Relaxed point defects in GeS (Pmmn)

Each is one defect in a periodic cell, named by the atoms that it adds and removes. Nearby atoms may have rearranged, and its site needn't be the most stable one. Unless it was free, the lattice is the bulk crystal's, which may come from another functional.

One interstitial S atom (Ge30S31, charge -2), loosely relaxed in r2SCAN+rVV10:
61
Lattice="0 0 -9.9445 0 -10.2637 0 -13.9727 0 0" pbc="T T T"
Ge -3.49 -4.283 -9.404
Ge -3.49 -7.641 -9.343
Ge -3.489 -0.928 -9.349
S -10.482 -7.703 -9.105
S -10.486 -4.28 -9.123
S -10.485 -0.857 -9.106
S -6.834 -9.416 -8.305
S -0.146 -9.409 -8.31
S -13.967 -5.956 -8.325
S -6.979 -5.965 -8.329
S -6.98 -2.599 -8.333
S -0.004 -2.593 -8.338
Ge -5.499 -7.643 -7.877
Ge -1.478 -7.634 -7.881
Ge -5.571 -4.281 -7.889
Ge -1.41 -4.276 -7.891
Ge -5.493 -0.921 -7.877
Ge -1.485 -0.913 -7.876
S -3.488 -9.411 -7.23
S -12.463 -7.698 -5.668
S -8.493 -7.693 -5.664
S -12.437 -4.275 -5.684
S -8.517 -4.273 -5.679
S -12.466 -0.855 -5.664
S -8.49 -0.851 -5.666
Ge -4.728 -7.636 -5.528
Ge -2.268 -7.645 -5.538
Ge -4.757 -4.279 -5.472
Ge -2.224 -4.281 -5.473
Ge -4.715 -0.914 -5.532
Ge -2.258 -0.918 -5.528
Ge -11.727 -9.407 -4.433
Ge -9.233 -9.404 -4.433
S -5.472 -9.41 -4.351
S -1.511 -9.408 -4.352
Ge -11.729 -5.985 -4.432
Ge -9.233 -5.98 -4.43
Ge -11.727 -2.567 -4.43
Ge -9.231 -2.561 -4.431
S -5.548 -5.957 -4.231
S -1.438 -5.963 -4.238
S -5.537 -2.597 -4.233
S -1.444 -2.601 -4.23
Ge -12.536 -9.41 -2.067
Ge -8.427 -9.407 -2.068
Ge -12.54 -5.989 -2.065
Ge -8.426 -5.984 -2.064
Ge -12.537 -2.57 -2.064
Ge -8.425 -2.565 -2.066
S -13.896 -7.702 -1.597
S -7.067 -7.698 -1.605
S -7.088 -4.275 -1.557
S -13.893 -0.855 -1.6
S -7.066 -0.85 -1.606
S -13.872 -4.279 -1.547
S -3.496 -5.954 -0.941
S -3.489 -2.607 -0.942
S -3.491 -9.412 -0.802
Ge -10.482 -9.41 -0.609
Ge -10.483 -5.996 -0.616
Ge -10.481 -2.561 -0.615

One interstitial S atom (Ge30S31, charge -4), loosely relaxed in r2SCAN+rVV10:
61
Lattice="0 0 -9.9445 0 -10.2637 0 -13.9727 0 0" pbc="T T T"
Ge -3.398 -4.555 -9.363
Ge -3.363 -1.137 -9.436
Ge -3.202 -8.138 -9.29
S -10.616 -1.035 -8.995
S -10.678 -7.867 -8.926
S -10.738 -4.378 -8.934
Ge -5.614 -7.477 -8.657
S -7.016 -9.241 -8.352
S -6.841 -2.337 -8.375
S -13.878 -9.516 -8.17
S -13.925 -6.007 -8.209
S -7.102 -5.746 -8.219
S -0.023 -2.634 -8.206
Ge -5.554 -4.144 -7.978
Ge -5.43 -0.57 -8.013
Ge -1.275 -7.779 -7.753
Ge -1.421 -4.345 -7.818
Ge -1.418 -0.898 -7.849
Ge -4.909 -7.667 -5.885
S -8.58 -4.216 -5.654
S -12.532 -7.742 -5.551
S -8.49 -7.698 -5.583
Ge -4.787 -4.243 -5.588
S -8.538 -0.839 -5.561
Ge -4.777 -0.789 -5.6
Ge -2.379 -7.701 -5.519
S -12.524 -4.295 -5.525
Ge -2.3 -4.293 -5.494
S -12.488 -0.898 -5.54
Ge -2.301 -0.863 -5.531
S -5.424 -9.323 -4.355
S -5.485 -5.985 -4.398
Ge -9.269 -5.946 -4.397
Ge -11.75 -9.437 -4.323
Ge -9.271 -9.387 -4.34
S -1.549 -9.417 -4.301
Ge -11.741 -6.028 -4.335
S -1.555 -6.005 -4.262
Ge -11.715 -2.603 -4.303
Ge -9.247 -2.568 -4.274
S -1.564 -2.569 -4.266
S -5.505 -2.517 -4.342
Ge -9.009 -5.18 -2.094
Ge -12.569 -9.47 -1.971
Ge -8.551 -9.392 -1.952
Ge -12.586 -6.043 -1.972
Ge -12.519 -2.63 -1.97
Ge -8.34 -2.326 -1.932
S -0.003 -7.771 -1.595
S -13.962 -4.305 -1.61
S -7.046 -4.125 -1.627
S -13.939 -0.93 -1.579
S -6.903 -0.584 -1.622
S -7.757 -7.365 -1.26
S -5.734 -7.266 -1.157
S -3.004 -9.738 -0.967
S -3.24 -2.904 -0.949
S -2.954 -6.32 -0.774
Ge -10.461 -2.763 -0.562
Ge -10.582 -9.564 -0.446
Ge -10.632 -6.106 -0.426

One interstitial S atom (Ge30S31, charge +1, atomic moments summing to 0.7 μB), loosely relaxed in r2SCAN+rVV10:
61
Lattice="0 0 -9.9445 0 -10.2637 0 -13.9727 0 0" pbc="T T T"
Ge -3.443 -4.254 -9.445
Ge -3.386 -0.896 -9.436
Ge -3.462 -7.671 -9.329
S -10.555 -7.694 -9.141
S -10.548 -4.261 -9.118
S -10.553 -0.849 -9.136
S -6.791 -9.392 -8.474
S -6.818 -6.02 -8.529
S -6.873 -2.586 -8.533
S -13.956 -9.45 -8.398
S -13.91 -5.953 -8.411
S -13.968 -2.582 -8.272
Ge -5.493 -0.896 -8.085
Ge -1.304 -7.681 -8.019
Ge -5.518 -4.289 -7.999
Ge -1.395 -4.296 -7.972
Ge -1.392 -0.875 -7.92
Ge -5.485 -7.68 -7.749
S -8.7 -7.688 -5.798
S -8.696 -0.852 -5.781
S -12.613 -7.681 -5.655
S -12.606 -4.282 -5.677
S -8.609 -4.276 -5.747
S -12.545 -0.876 -5.724
Ge -4.773 -0.929 -5.714
Ge -1.077 -7.723 -5.556
Ge -4.77 -4.355 -5.605
Ge -2.27 -4.326 -5.616
Ge -2.259 -0.806 -5.573
Ge -4.175 -7.7 -4.95
S -5.942 -9.475 -4.798
Ge -9.393 -9.395 -4.53
Ge -9.351 -5.979 -4.517
Ge -9.356 -2.569 -4.507
S -5.53 -2.596 -4.451
Ge -11.878 -9.475 -4.404
S -5.589 -5.993 -4.359
Ge -11.839 -5.92 -4.388
Ge -11.844 -2.574 -4.447
S -1.622 -2.581 -4.362
S -1.367 -9.482 -4.24
S -1.636 -6.013 -4.229
S -4.65 -9.159 -3.197
Ge -8.576 -9.397 -2.158
Ge -8.587 -5.959 -2.138
Ge -12.628 -2.567 -2.067
Ge -8.549 -2.548 -2.138
Ge -12.658 -9.425 -2.027
Ge -12.654 -5.97 -2.027
S -7.245 -7.672 -1.683
S -0.058 -7.694 -1.673
S -7.194 -4.269 -1.703
S -7.183 -0.824 -1.72
S -0.052 -4.257 -1.63
S -0.035 -0.879 -1.581
S -3.383 -2.563 -0.979
S -3.36 -6.01 -0.89
S -3.041 -9.364 -0.788
Ge -10.572 -9.407 -0.635
Ge -10.582 -5.963 -0.618
Ge -10.563 -2.561 -0.634

One interstitial S atom (Ge30S31, charge -1, atomic moments summing to 0.7 μB), loosely relaxed in r2SCAN+rVV10:
61
Lattice="0 0 -9.9445 0 -10.2637 0 -13.9727 0 0" pbc="T T T"
Ge -3.513 -4.282 -9.406
Ge -3.506 -0.929 -9.354
Ge -3.509 -7.643 -9.349
S -10.483 -7.701 -9.105
S -10.489 -4.279 -9.122
S -10.488 -0.856 -9.105
S -6.834 -9.414 -8.307
S -0.15 -9.413 -8.304
S -6.977 -5.964 -8.329
S -0.006 -5.959 -8.325
S -6.975 -2.597 -8.336
S -0.015 -2.596 -8.333
Ge -5.507 -7.644 -7.873
Ge -1.485 -7.643 -7.889
Ge -5.581 -4.28 -7.884
Ge -1.416 -4.279 -7.898
Ge -5.501 -0.916 -7.873
Ge -1.494 -0.912 -7.884
S -3.491 -9.409 -7.227
S -12.466 -7.698 -5.668
S -8.486 -7.697 -5.667
S -12.44 -4.276 -5.687
S -8.507 -4.276 -5.682
S -12.468 -0.857 -5.665
S -8.483 -0.855 -5.667
Ge -4.741 -7.634 -5.525
Ge -2.275 -7.645 -5.532
Ge -4.775 -4.275 -5.47
Ge -2.235 -4.278 -5.458
Ge -4.732 -0.906 -5.527
Ge -2.268 -0.91 -5.521
Ge -11.725 -9.409 -4.437
Ge -9.23 -9.408 -4.437
S -1.492 -9.405 -4.366
Ge -11.725 -5.986 -4.438
Ge -9.229 -5.984 -4.436
Ge -11.723 -2.57 -4.437
Ge -9.228 -2.566 -4.437
S -5.459 -9.404 -4.333
S -1.424 -5.963 -4.252
S -5.523 -5.952 -4.211
S -5.51 -2.591 -4.212
S -1.43 -2.596 -4.244
Ge -12.537 -9.408 -2.068
Ge -8.427 -9.409 -2.071
Ge -12.537 -5.988 -2.068
Ge -8.427 -5.986 -2.069
Ge -12.536 -2.569 -2.067
Ge -8.427 -2.567 -2.07
S -13.899 -7.698 -1.598
S -7.069 -7.699 -1.603
S -13.875 -4.277 -1.551
S -7.09 -4.277 -1.558
S -13.896 -0.855 -1.601
S -7.068 -0.854 -1.605
S -3.463 -5.954 -0.935
S -3.462 -2.609 -0.939
S -3.476 -9.415 -0.8
Ge -10.48 -9.409 -0.606
Ge -10.48 -5.995 -0.613
Ge -10.479 -2.561 -0.612

Ge in place of one S atom (Ge31S29, charge +2), loosely relaxed in r2SCAN+rVV10:
60
Lattice="0 0 -9.9445 0 -10.2637 0 -13.9727 0 0" pbc="T T T"
Ge -3.513 -7.7 -9.425
Ge -3.537 -4.283 -9.413
Ge -3.535 -0.854 -9.415
S -10.484 -4.209 -9.069
S -10.477 -0.93 -9.07
Ge -9.878 -7.701 -8.66
S -6.959 -9.381 -8.408
S -0.12 -9.409 -8.367
S -6.96 -6.019 -8.414
S -0.123 -5.989 -8.373
S -6.957 -2.569 -8.377
S -0.119 -2.568 -8.361
Ge -5.559 -7.698 -7.948
Ge -1.491 -7.697 -7.92
Ge -5.594 -4.285 -7.943
Ge -1.493 -4.273 -7.917
Ge -5.592 -0.853 -7.944
Ge -1.493 -0.858 -7.919
S -8.537 -4.293 -5.704
S -8.539 -0.845 -5.698
S -12.482 -7.697 -5.575
S -8.463 -7.702 -5.554
Ge -4.781 -7.697 -5.557
Ge -2.292 -7.694 -5.554
S -12.52 -4.293 -5.583
Ge -4.789 -4.276 -5.563
Ge -2.291 -4.274 -5.552
Ge -4.788 -0.854 -5.563
Ge -2.292 -0.853 -5.554
S -12.513 -0.846 -5.587
Ge -11.725 -9.42 -4.374
Ge -9.224 -9.441 -4.392
Ge -11.715 -5.98 -4.372
Ge -9.211 -5.959 -4.391
Ge -11.718 -2.57 -4.414
Ge -9.205 -2.57 -4.449
S -5.534 -9.409 -4.342
S -1.538 -9.406 -4.337
S -5.528 -5.985 -4.338
S -1.539 -5.986 -4.333
S -5.549 -2.564 -4.349
S -1.537 -2.564 -4.334
Ge -8.4 -2.563 -2.068
Ge -8.451 -9.435 -2
Ge -8.437 -5.954 -2.004
Ge -12.467 -2.562 -2.02
Ge -12.444 -9.401 -1.941
Ge -12.434 -5.995 -1.942
S -7.061 -7.699 -1.739
S -7.017 -4.273 -1.665
S -7.028 -0.848 -1.655
S -13.849 -7.695 -1.632
S -13.823 -4.286 -1.586
S -13.835 -0.846 -1.592
S -3.518 -9.41 -0.917
S -3.518 -5.986 -0.916
S -3.546 -2.567 -0.906
Ge -10.417 -2.569 -0.596
Ge -10.415 -9.395 -0.433
Ge -10.394 -6.003 -0.435

Ge in place of one S atom (Ge31S29, charge -2), loosely relaxed in r2SCAN+rVV10:
60
Lattice="0 0 -9.9445 0 -10.2637 0 -13.9727 0 0" pbc="T T T"
Ge -3.522 -7.673 -9.257
Ge -3.516 -4.277 -9.334
Ge -3.527 -0.874 -9.284
S -10.504 -7.685 -9.166
S -10.416 -0.781 -9.208
S -10.465 -4.227 -9.127
S -6.97 -2.501 -8.512
S -6.883 -9.328 -8.424
S -6.901 -5.904 -8.396
S -0.142 -9.404 -8.272
S -0.14 -6.001 -8.341
S -0.128 -2.57 -8.268
Ge -5.549 -4.134 -7.889
Ge -5.604 -0.854 -7.881
Ge -1.505 -7.687 -7.797
Ge -5.581 -7.602 -7.782
Ge -1.515 -4.29 -7.838
Ge -1.505 -0.864 -7.814
S -8.544 -0.878 -5.793
S -8.563 -7.686 -5.725
S -12.465 -4.287 -5.657
S -8.522 -4.311 -5.693
S -12.495 -0.858 -5.686
S -12.494 -7.677 -5.647
Ge -4.835 -4.494 -5.533
Ge -2.377 -4.217 -5.512
Ge -4.786 -1.114 -5.526
Ge -2.311 -0.869 -5.457
Ge -4.878 -7.79 -5.365
Ge -2.377 -7.662 -5.439
Ge -11.71 -9.411 -4.473
Ge -9.217 -9.441 -4.486
Ge -11.714 -2.558 -4.457
Ge -9.221 -2.564 -4.49
Ge -11.683 -5.985 -4.424
Ge -9.186 -5.999 -4.366
S -5.544 -9.635 -4.288
S -1.584 -5.938 -4.264
S -1.456 -2.561 -4.287
S -1.585 -9.388 -4.237
S -5.546 -2.76 -4.242
S -5.649 -6.313 -3.883
Ge -8.227 -9.28 -2.21
Ge -12.438 -9.385 -2.094
Ge -12.485 -5.956 -2.067
Ge -12.509 -2.546 -2.078
Ge -8.444 -2.523 -2.126
Ge -8.311 -6.03 -2.008
Ge -6.394 -7.597 -1.764
S -13.824 -7.69 -1.611
S -13.875 -4.255 -1.605
S -7.106 -4.183 -1.582
S -7.084 -0.864 -1.64
S -13.824 -0.809 -1.575
S -3.513 -9.397 -0.759
S -3.398 -6.016 -0.822
S -3.464 -2.547 -0.829
Ge -10.313 -9.341 -0.74
Ge -10.457 -2.533 -0.653
Ge -10.412 -5.942 -0.638

Ge in place of one S atom (Ge31S29, charge +1, atomic moments summing to 0.7 μB), relaxed in r2SCAN+rVV10:
60
Lattice="0 0 -9.9445 0 -10.2637 0 -13.9727 0 0" pbc="T T T"
Ge -3.486 -7.7 -9.386
Ge -3.488 -4.279 -9.379
Ge -3.485 -0.853 -9.377
S -10.529 -4.221 -9.096
S -10.532 -0.916 -9.094
Ge -10.167 -7.699 -8.697
S -6.921 -9.396 -8.365
S -6.91 -5.999 -8.39
S -0.077 -5.994 -8.355
S -6.902 -2.566 -8.377
S -0.073 -9.406 -8.343
S -0.06 -2.567 -8.33
Ge -5.534 -7.698 -7.916
Ge -1.452 -7.699 -7.893
Ge -5.542 -4.285 -7.919
Ge -1.438 -4.273 -7.891
Ge -1.439 -0.861 -7.886
Ge -5.542 -0.849 -7.918
S -12.443 -7.698 -5.677
S -12.476 -4.281 -5.656
S -8.517 -4.287 -5.697
S -12.467 -0.854 -5.661
S -8.519 -0.849 -5.689
S -8.425 -7.699 -5.546
Ge -4.753 -7.696 -5.53
Ge -2.262 -7.7 -5.522
Ge -4.756 -4.273 -5.537
Ge -2.256 -4.277 -5.523
Ge -4.755 -0.857 -5.537
Ge -2.257 -0.857 -5.52
Ge -11.729 -9.414 -4.429
Ge -9.242 -9.432 -4.41
Ge -11.727 -5.985 -4.427
Ge -9.241 -5.964 -4.411
Ge -11.724 -2.568 -4.435
Ge -9.228 -2.571 -4.449
S -5.518 -9.411 -4.318
S -1.508 -9.408 -4.298
S -5.516 -5.981 -4.316
S -1.511 -5.99 -4.298
S -5.527 -2.565 -4.322
S -1.506 -2.569 -4.297
Ge -12.517 -2.563 -2.059
Ge -8.446 -2.564 -2.065
Ge -12.494 -9.415 -2.033
Ge -8.502 -9.439 -2.018
Ge -12.491 -5.982 -2.031
Ge -8.494 -5.957 -2.026
S -13.879 -7.698 -1.657
S -7.126 -7.7 -1.679
S -13.894 -0.846 -1.65
S -13.887 -4.282 -1.642
S -7.08 -4.279 -1.615
S -7.079 -0.848 -1.626
S -3.476 -9.409 -0.882
S -3.479 -5.985 -0.88
S -3.492 -2.564 -0.874
Ge -10.483 -2.567 -0.608
Ge -10.502 -9.401 -0.499
Ge -10.489 -5.998 -0.5

S in place of one Ge atom (Ge29S31, charge +2), loosely relaxed in r2SCAN+rVV10:
60
Lattice="0 0 -9.9445 0 -10.2637 0 -13.9727 0 0" pbc="T T T"
Ge -3.505 -7.693 -9.383
Ge -3.548 -4.276 -9.363
Ge -3.504 -0.862 -9.387
S -10.559 -7.731 -9.152
S -10.568 -0.823 -9.151
S -10.564 -4.277 -9.066
S -0.063 -5.962 -8.478
S -0.06 -2.59 -8.465
S -0.02 -9.408 -8.351
S -6.853 -9.41 -8.257
S -6.924 -2.535 -8.151
S -6.922 -6.02 -8.143
Ge -1.4 -7.68 -8.007
Ge -1.439 -4.277 -7.965
Ge -1.401 -0.87 -8.009
Ge -5.477 -7.702 -7.825
Ge -5.54 -4.275 -7.813
Ge -5.478 -0.854 -7.829
S -12.352 -7.689 -5.836
S -12.343 -0.86 -5.838
S -12.411 -4.278 -5.694
Ge -2.121 -7.635 -5.616
S -8.473 -4.274 -5.604
Ge -2.134 -4.28 -5.557
Ge -2.124 -0.921 -5.619
Ge -4.614 -7.71 -5.471
Ge -4.625 -4.278 -5.489
Ge -4.616 -0.849 -5.473
S -8.358 -7.835 -5.391
S -8.351 -0.719 -5.392
Ge -12.855 -9.408 -4.536
S -1.327 -9.411 -4.377
Ge -11.784 -6.021 -4.443
Ge -9.289 -5.971 -4.357
Ge -9.289 -2.575 -4.358
Ge -11.784 -2.531 -4.443
S -9.232 -9.408 -4.338
S -5.359 -5.993 -4.253
S -1.387 -5.988 -4.316
S -5.361 -2.564 -4.254
S -1.387 -2.567 -4.321
S -5.297 -9.411 -4.2
Ge -12.637 -9.41 -2.051
Ge -12.574 -5.992 -2.066
Ge -12.576 -2.565 -2.067
Ge -8.38 -9.407 -1.973
Ge -8.464 -5.952 -2.008
Ge -8.465 -2.595 -2.008
S -7.059 -7.675 -1.658
S -13.96 -4.279 -1.712
S -13.96 -7.686 -1.572
S -13.963 -0.871 -1.578
S -7.061 -0.873 -1.649
S -7.079 -4.273 -1.52
S -3.563 -9.406 -0.876
S -3.562 -5.98 -0.873
S -3.549 -2.572 -0.877
Ge -10.529 -9.408 -0.666
Ge -10.531 -5.964 -0.589
Ge -10.532 -2.588 -0.59

S in place of one Ge atom (Ge29S31, charge -2), loosely relaxed in r2SCAN+rVV10:
60
Lattice="0 0 -9.9445 0 -10.2637 0 -13.9727 0 0" pbc="T T T"
Ge -3.548 -7.682 -9.352
Ge -3.523 -4.289 -9.334
Ge -3.549 -0.865 -9.326
S -10.554 -7.729 -9.182
S -10.409 -4.255 -9.181
S -10.553 -0.795 -9.175
S -6.924 -9.418 -8.395
S -0.13 -5.992 -8.359
S -0.132 -2.566 -8.356
S -0.131 -9.412 -8.318
S -6.952 -2.557 -8.3
S -6.988 -5.996 -8.245
Ge -5.593 -7.701 -7.872
Ge -1.51 -7.694 -7.886
Ge -5.589 -4.285 -7.89
Ge -1.486 -4.28 -7.869
Ge -1.505 -0.863 -7.874
Ge -5.583 -0.852 -7.839
S -12.481 -7.643 -5.707
S -12.494 -0.903 -5.704
S -12.422 -4.278 -5.628
S -8.493 -4.283 -5.633
Ge -4.755 -4.292 -5.555
S -8.539 -0.8 -5.556
S -8.522 -7.76 -5.529
Ge -4.798 -7.738 -5.486
Ge -2.309 -7.688 -5.518
Ge -2.281 -4.279 -5.521
Ge -4.799 -0.86 -5.452
Ge -2.308 -0.874 -5.503
Ge -11.909 -9.405 -4.48
Ge -9.483 -9.415 -4.367
Ge -11.636 -5.996 -4.418
Ge -11.645 -2.555 -4.424
S -1.514 -9.408 -4.316
Ge -9.125 -5.984 -4.296
S -5.469 -5.987 -4.265
S -1.507 -5.988 -4.304
Ge -9.136 -2.571 -4.314
S -1.512 -2.576 -4.288
S -5.521 -9.421 -4.183
S -5.468 -2.612 -4.238
Ge -12.739 -9.399 -2.142
S -8.988 -9.449 -2.149
Ge -12.436 -6.002 -2.064
Ge -12.427 -2.535 -2.067
Ge -8.126 -6.121 -1.983
Ge -8.116 -2.413 -2.017
S -6.546 -0.979 -1.786
S -6.603 -7.573 -1.673
S -13.961 -7.617 -1.621
S -13.784 -4.264 -1.616
S -6.97 -4.267 -1.558
S -13.961 -0.921 -1.643
S -3.511 -9.416 -0.827
S -3.408 -5.977 -0.848
S -3.46 -2.576 -0.821
Ge -10.75 -9.398 -0.724
Ge -10.306 -6.007 -0.667
Ge -10.29 -2.502 -0.672

S in place of one Ge atom (Ge29S31, charge -4), loosely relaxed in r2SCAN+rVV10:
60
Lattice="0 0 -9.9445 0 -10.2637 0 -13.9727 0 0" pbc="T T T"
Ge -3.455 -7.939 -9.366
Ge -3.462 -4.442 -9.423
Ge -3.428 -1.03 -9.418
S -10.39 -7.83 -9.035
S -10.668 -4.441 -9.036
S -10.721 -1.048 -8.88
S -6.813 -2.392 -8.38
S -13.901 -9.346 -8.313
S -13.933 -5.907 -8.323
S -6.95 -5.836 -8.27
S -0.029 -2.524 -8.34
S -6.941 -9.259 -8.232
Ge -5.509 -7.557 -7.971
Ge -1.367 -7.64 -7.998
Ge -1.423 -4.24 -7.966
Ge -1.401 -0.764 -7.975
Ge -5.49 -4.155 -7.948
Ge -5.426 -0.644 -7.938
S -12.41 -7.698 -5.652
Ge -2.151 -7.66 -5.658
Ge -4.599 -7.585 -5.678
S -12.443 -4.244 -5.573
Ge -4.693 -4.206 -5.582
Ge -2.22 -4.244 -5.609
S -8.562 -0.755 -5.609
Ge -4.633 -0.843 -5.623
Ge -2.175 -0.835 -5.628
S -8.468 -4.197 -5.517
S -12.493 -0.788 -5.536
S -8.47 -7.693 -5.407
Ge -11.229 -9.377 -4.519
S -1.479 -9.374 -4.368
Ge -11.681 -6.01 -4.418
S -1.455 -5.953 -4.372
Ge -11.694 -2.499 -4.375
S -1.47 -2.547 -4.351
Ge -9.214 -2.405 -4.377
S -5.172 -9.323 -4.32
Ge -9.187 -5.928 -4.299
S -5.375 -5.938 -4.34
S -5.399 -2.494 -4.294
Ge -7.71 -9.231 -3.777
Ge -12.793 -9.422 -2.25
Ge -12.577 -6.075 -2.066
S -9.503 -10.038 -2.003
Ge -8.368 -6.004 -1.969
Ge -12.649 -2.559 -2.047
Ge -8.632 -2.614 -1.936
S -7.01 -7.661 -1.786
S -13.948 -4.339 -1.654
S -0.118 -7.664 -1.604
S -0.148 -0.918 -1.624
S -7.106 -4.182 -1.514
S -7.819 -0.674 -1.14
S -3.438 -9.611 -0.981
S -3.448 -2.765 -0.978
S -3.456 -6.187 -0.894
Ge -10.501 -6.132 -0.575
Ge -10.699 -2.68 -0.489
Ge -11.105 -9.575 -0.332

S in place of one Ge atom (Ge29S31, charge -6), loosely relaxed in r2SCAN+rVV10:
60
Lattice="0 0 -9.9445 0 -10.2637 0 -13.9727 0 0" pbc="T T T"
Ge -3.516 -7.53 -9.486
Ge -3.48 -4.047 -9.384
Ge -3.484 -0.541 -9.352
S -10.521 -1.037 -9.186
S -10.662 -7.92 -9.106
S -10.232 -4.464 -9.025
S -0.123 -6.062 -8.361
S -6.934 -9.467 -8.337
S -0.048 -9.473 -8.284
S -6.915 -6.065 -8.275
S -13.934 -2.635 -8.268
S -7.046 -2.613 -8.239
Ge -1.534 -7.798 -7.963
Ge -5.575 -4.277 -7.965
Ge -5.491 -7.797 -7.937
Ge -1.434 -4.285 -7.937
Ge -5.531 -0.934 -7.942
Ge -1.465 -0.943 -7.931
S -12.303 -4.389 -5.752
S -12.491 -7.759 -5.631
Ge -4.741 -7.703 -5.564
Ge -2.276 -7.66 -5.601
Ge -4.731 -4.256 -5.641
Ge -2.269 -4.241 -5.612
S -12.472 -1.021 -5.623
Ge -4.747 -0.815 -5.586
Ge -2.284 -0.809 -5.599
S -8.489 -4.315 -5.528
S -8.567 -7.798 -5.434
S -8.504 -0.813 -5.394
Ge -11.966 -9.528 -4.362
Ge -11.674 -6.033 -4.374
S -1.499 -5.941 -4.362
S -5.459 -2.562 -4.355
S -1.522 -2.54 -4.361
Ge -9.534 -9.446 -4.253
S -5.462 -9.388 -4.276
S -1.551 -9.354 -4.319
S -5.445 -5.95 -4.341
Ge -11.67 -2.744 -4.307
Ge -9.181 -6.004 -4.201
Ge -9.191 -2.611 -4.203
Ge -12.901 -9.416 -2.058
S -9.128 -9.18 -2.036
Ge -12.355 -5.759 -2.019
Ge -12.503 -2.372 -2.01
Ge -8.111 -6.15 -1.932
Ge -8.163 -2.448 -1.922
S -6.545 -7.596 -1.773
S -6.672 -0.938 -1.728
S -0.349 -0.796 -1.673
S -13.902 -7.474 -1.627
S -6.941 -4.286 -1.568
S -13.863 -4.15 -1.537
S -3.465 -9.177 -1.048
S -3.406 -5.733 -0.934
S -3.395 -2.321 -0.861
Ge -10.888 -9.603 -0.657
Ge -10.349 -2.831 -0.708
Ge -10.284 -6.163 -0.567

S in place of one Ge atom (Ge29S31, charge +1, atomic moments summing to 0.6 μB), loosely relaxed in r2SCAN+rVV10:
60
Lattice="0 0 -9.9445 0 -10.2637 0 -13.9727 0 0" pbc="T T T"
Ge -3.452 -7.708 -9.374
Ge -3.467 -0.871 -9.361
Ge -3.492 -4.293 -9.341
S -10.519 -7.712 -9.134
S -10.466 -4.252 -9.101
S -10.501 -0.85 -9.13
S -0.033 -5.971 -8.41
S -0.04 -2.596 -8.406
S -6.839 -9.419 -8.322
S -0.011 -9.421 -8.294
S -6.896 -2.565 -8.278
S -6.889 -6.032 -8.235
Ge -5.466 -7.718 -7.869
Ge -1.379 -7.686 -7.944
Ge -1.412 -4.286 -7.904
Ge -5.49 -0.874 -7.866
Ge -1.39 -0.886 -7.94
Ge -5.526 -4.291 -7.85
S -12.426 -7.695 -5.777
S -12.428 -0.88 -5.778
S -8.497 -4.321 -5.701
S -8.508 -0.854 -5.732
Ge -2.157 -7.651 -5.568
S -12.501 -4.289 -5.63
Ge -2.176 -0.928 -5.566
Ge -4.66 -7.732 -5.496
Ge -4.668 -4.287 -5.505
Ge -2.17 -4.284 -5.509
Ge -4.689 -0.867 -5.495
S -8.466 -7.849 -5.332
Ge -9.238 -2.54 -4.548
Ge -12.842 -9.424 -4.449
Ge -11.779 -6.023 -4.413
Ge -9.288 -5.952 -4.408
Ge -11.735 -2.553 -4.431
S -5.406 -9.425 -4.253
S -1.372 -9.421 -4.321
S -5.417 -6.011 -4.293
S -1.451 -5.999 -4.254
S -5.428 -2.581 -4.275
S -1.458 -2.573 -4.25
S -9.473 -9.118 -4.08
Ge -8.451 -2.54 -2.166
Ge -8.45 -5.924 -2.073
Ge -12.531 -2.56 -2.056
Ge -12.575 -9.405 -1.973
Ge -8.384 -9.339 -2.038
Ge -12.539 -6 -2.035
S -7.037 -7.631 -1.682
S -13.914 -4.276 -1.66
S -7.063 -0.827 -1.718
S -7.075 -4.226 -1.619
S -13.922 -7.688 -1.505
S -13.914 -0.872 -1.521
S -3.463 -9.425 -0.866
S -3.481 -5.991 -0.86
S -3.474 -2.586 -0.849
Ge -10.435 -9.416 -0.625
Ge -10.472 -5.963 -0.598
Ge -10.463 -2.564 -0.636

S in place of one Ge atom (Ge29S31, charge -1, atomic moments summing to 0.6 μB), loosely relaxed in r2SCAN+rVV10:
60
Lattice="0 0 -9.9445 0 -10.2637 0 -13.9727 0 0" pbc="T T T"
Ge -3.528 -7.664 -9.379
Ge -3.507 -4.266 -9.364
Ge -3.509 -0.843 -9.351
S -10.463 -7.782 -9.184
S -10.504 -0.848 -9.168
S -10.476 -4.318 -9.12
S -6.908 -9.394 -8.373
S -0.107 -5.979 -8.353
S -0.1 -9.396 -8.337
S -0.085 -2.562 -8.347
S -6.924 -2.547 -8.289
S -6.969 -5.961 -8.238
Ge -5.572 -7.672 -7.904
Ge -1.483 -7.686 -7.897
Ge -5.557 -4.266 -7.891
Ge -1.463 -4.262 -7.882
Ge -1.456 -0.854 -7.882
Ge -5.551 -0.831 -7.885
S -12.491 -7.642 -5.693
S -12.514 -0.897 -5.695
S -12.439 -4.284 -5.616
S -8.498 -4.289 -5.611
S -8.529 -0.822 -5.563
S -8.5 -7.759 -5.526
Ge -4.758 -7.707 -5.526
Ge -2.272 -7.678 -5.527
Ge -4.735 -4.277 -5.544
Ge -2.258 -4.265 -5.517
Ge -2.26 -0.859 -5.518
Ge -4.744 -0.839 -5.523
Ge -11.912 -9.403 -4.476
Ge -9.48 -9.426 -4.421
Ge -11.655 -5.995 -4.398
Ge -11.694 -2.554 -4.411
S -5.486 -9.406 -4.271
S -1.519 -9.396 -4.3
Ge -9.137 -5.998 -4.284
S -5.465 -5.981 -4.289
S -1.509 -5.977 -4.292
Ge -9.2 -2.575 -4.343
S -5.487 -2.564 -4.316
S -1.508 -2.561 -4.281
S -8.946 -9.545 -2.193
Ge -12.706 -9.416 -2.126
Ge -12.491 -2.562 -2.051
Ge -8.115 -6.118 -1.973
Ge -12.448 -6.011 -2.039
Ge -8.315 -2.509 -2.01
S -13.943 -7.65 -1.604
S -6.615 -7.556 -1.577
S -13.832 -4.295 -1.609
S -6.975 -4.226 -1.59
S -13.965 -0.91 -1.612
S -6.892 -0.907 -1.58
S -3.465 -9.396 -0.854
S -3.364 -5.956 -0.871
S -3.483 -2.547 -0.857
Ge -10.694 -9.45 -0.706
Ge -10.304 -6.028 -0.651
Ge -10.408 -2.598 -0.625
